Relaxed surfaces of GaNi2Cu (P-3m1)

Miller indices refer to the conventional cell with roughly a = 5.1 Å, c = 12.4 Å. A slab's termination, or an adsorbate's site, needn't be the most stable one. Unless it was free, the lattice is the bulk crystal's, which may come from another functional.

A (0001) slab with H added as an adsorbate (Cu18Ga18HNi36, net moment 7.1 μB), relaxed in r2SCAN with the first 36 atoms held:
73
Lattice="0 8.7545 0 -7.5817 4.3773 0 0 0 24.4224" pbc="T T F"
Ga -5.054 2.918 5.822
Ga 0 2.918 5.822
Ga -2.527 7.295 5.822
Cu -1.262 0.729 5.861
Cu -2.527 2.92 5.861
Cu -6.32 5.106 5.861
Cu -3.789 5.106 5.861
Cu -1.265 5.106 5.861
Cu -5.054 7.297 5.861
Cu 0 7.297 5.861
Cu -6.316 9.483 5.861
Cu -3.793 9.483 5.861
Ni -3.798 2.193 7.9
Ni -1.256 2.193 7.9
Ni -5.054 4.369 7.9
Ni 0 4.369 7.9
Ni -6.325 6.57 7.9
Ni -3.783 6.57 7.9
Ni -1.271 6.57 7.9
Ni -2.527 8.746 7.9
Ni -6.311 10.947 7.9
Ga 0 0 7.998
Ga -2.527 4.377 7.998
Ga -5.054 8.755 7.998
Ga -2.527 1.459 9.918
Ga -5.054 5.836 9.918
Ga 0 5.836 9.918
Ni 0 1.471 9.959
Ni -6.308 3.642 9.959
Ni -3.801 3.642 9.959
Ni -1.253 3.642 9.959
Ni -2.527 5.848 9.959
Ni -6.328 8.019 9.959
Ni -3.781 8.019 9.959
Ni -1.274 8.019 9.959
Ni -5.054 10.225 9.959
Ni -2.532 2.904 11.968
Ni -6.309 5.118 11.968
Ni -3.8 5.118 11.968
Ni -1.249 5.109 11.968
Ga -7.579 7.297 12.003
Ni -5.054 7.282 11.961
Ga -2.53 7.297 12.003
Ni -6.329 9.491 11.961
Ni -3.78 9.491 11.961
Ni -1.278 9.487 11.968
Ni -7.577 11.659 11.968
Ga -5.054 11.67 12.003
Ga 0 0 13.922
Ga -2.527 4.377 13.922
Ga -5.054 8.755 13.909
Ni -1.266 2.187 14.01
Ni -5.054 4.38 14.01
Ni -6.307 6.572 14.037
Ni -3.802 6.572 14.037
Ni -1.262 6.565 14.01
Ni -7.571 8.761 14.037
Ni -2.538 8.761 14.037
Ni -6.318 10.93 14.037
Ni -3.791 10.93 14.037
Ga -2.493 1.479 16.065
Cu -3.785 3.638 16.06
Cu -1.258 3.658 16.06
Cu -7.57 5.836 16.06
Ga -5.054 5.797 16.065
Cu -2.539 5.836 16.06
Ga -0.035 5.856 16.065
Cu -6.31 8.03 16.107
Cu -3.799 8.03 16.107
Cu -1.269 8.035 16.06
Cu -5.054 10.204 16.107
Cu -6.324 12.393 16.06
H -5.054 8.755 17.053
